Relaxed structures: NiAl(110) on HfO2(101) (tetragonal zirconia structure)

The metal film is strained to fit the substrate, and the learned potential PET-MAD placed it. DFT then relaxed the substrate's upper half and the film's two nearest planes, with the rest of the film rigid.

The substrate's slab alone (24 Hf and 48 O atoms), relaxed in r2SCAN+rVV10:
72
Lattice="-6.2853 7.1372 0 -6.2853 -7.1372 0 0 0 26.9159" pbc="T T F"
O -7.322 -5.54 5.5
O -7.322 -1.971 5.5
O -7.322 1.598 5.5
O -7.322 5.166 5.5
O -4.501 -3.613 5.749
O -10.786 -0.045 5.749
O -4.501 -0.045 5.749
O -4.501 3.524 5.749
Hf -5.469 -5.418 6.359
Hf -8.534 -3.506 6.448
Hf -5.469 -1.849 6.359
Hf -8.534 0.063 6.448
Hf -2.248 0.063 6.448
Hf -5.469 1.719 6.359
Hf -8.534 3.631 6.448
Hf -5.469 5.288 6.359
O -9.366 -1.778 7.045
O -3.081 -1.778 7.045
O -9.366 1.79 7.045
O -3.081 1.79 7.045
O -6.664 -3.693 7.266
O -6.664 -0.125 7.266
O -0.379 -0.125 7.266
O -6.664 3.444 7.266
O -5.237 -5.47 8.417
O -5.237 -1.901 8.417
O -5.237 1.667 8.417
O -5.237 5.236 8.417
O -8.788 -3.569 8.719
O -8.788 0 8.719
O -2.503 0 8.719
O -8.788 3.569 8.719
Hf -6.492 -3.569 9.303
Hf -9.635 -1.784 9.303
Hf -3.349 -1.784 9.303
Hf -6.492 0 9.303
Hf -0.207 0 9.303
Hf -9.635 1.784 9.303
Hf -3.349 1.784 9.303
Hf -6.492 3.569 9.303
O -7.376 -5.357 9.901
O -7.376 -1.789 9.901
O -7.376 1.78 9.901
O -7.376 5.349 9.901
O -4.611 -3.685 10.186
O -10.897 -0.117 10.186
O -4.611 -0.117 10.186
O -4.611 3.452 10.186
O -9.482 -1.906 11.343
O -3.196 -1.906 11.343
O -9.482 1.662 11.343
O -3.196 1.662 11.343
O -6.76 -3.57 11.559
O -6.76 -0.001 11.559
O -0.474 -0.001 11.559
O -6.76 3.568 11.559
Hf -7.607 -5.303 12.152
Hf -4.387 -3.631 12.246
Hf -7.607 -1.734 12.152
Hf -10.673 -0.062 12.246
Hf -4.387 -0.062 12.246
Hf -7.607 1.835 12.152
Hf -4.387 3.506 12.246
Hf -7.607 5.403 12.152
O -5.352 -5.398 12.861
O -5.352 -1.83 12.861
O -5.352 1.739 12.861
O -5.352 5.308 12.861
O -8.81 -3.742 13.096
O -8.81 -0.173 13.096
O -2.524 -0.173 13.096
O -8.81 3.395 13.096

The strained film alone (32 Al and 32 Ni atoms), relaxed in r2SCAN+rVV10:
64
Lattice="-6.2853 7.1372 0 -6.2853 -7.1372 0 0 0 26.9159" pbc="T T F"
Al -9.289 -3.451 15.191
Al -5.361 -2.559 15.191
Al -10.075 -0.775 15.191
Al -6.146 0.117 15.191
Al -2.218 1.009 15.191
Al -10.861 1.901 15.191
Al -6.932 2.794 15.191
Al -7.718 5.47 15.191
Ni -6.932 -4.344 15.403
Ni -7.718 -1.667 15.403
Ni -3.789 -0.775 15.403
Ni -12.432 0.117 15.403
Ni -8.503 1.009 15.403
Ni -4.575 1.901 15.403
Ni -9.289 3.686 15.403
Ni -5.361 4.578 15.403
Al -6.54 -5.682 17.333
Ni -4.969 -3.898 17.349
Al -7.326 -3.006 17.333
Ni -9.683 -2.114 17.349
Al -3.397 -2.114 17.333
Ni -5.754 -1.221 17.349
Al -8.111 -0.329 17.333
Ni -1.826 -0.329 17.349
Ni -10.468 0.563 17.349
Al -4.183 0.563 17.333
Ni -6.54 1.455 17.349
Al -8.897 2.347 17.333
Ni -2.612 2.347 17.349
Al -4.969 3.239 17.333
Ni -7.326 4.132 17.349
Al -5.754 5.916 17.333
Ni -6.933 -4.344 19.374
Al -9.29 -3.452 19.374
Al -5.362 -2.56 19.374
Ni -7.719 -1.667 19.374
Al -10.076 -0.775 19.374
Ni -3.79 -0.775 19.374
Ni -12.433 0.117 19.374
Al -6.147 0.117 19.374
Ni -8.504 1.009 19.374
Al -2.219 1.009 19.374
Al -10.861 1.901 19.374
Ni -4.576 1.901 19.374
Al -6.933 2.793 19.374
Ni -9.29 3.686 19.374
Ni -5.362 4.578 19.374
Al -7.719 5.47 19.374
Al -6.54 -5.682 21.395
Ni -4.969 -3.898 21.395
Al -7.326 -3.006 21.395
Ni -9.683 -2.114 21.395
Al -3.397 -2.114 21.395
Ni -5.754 -1.221 21.395
Al -8.111 -0.329 21.395
Ni -1.826 -0.329 21.395
Ni -10.469 0.563 21.395
Al -4.183 0.563 21.395
Ni -6.54 1.455 21.395
Al -8.897 2.347 21.395
Ni -2.612 2.347 21.395
Al -4.969 3.239 21.395
Ni -7.326 4.131 21.395
Al -5.754 5.916 21.395
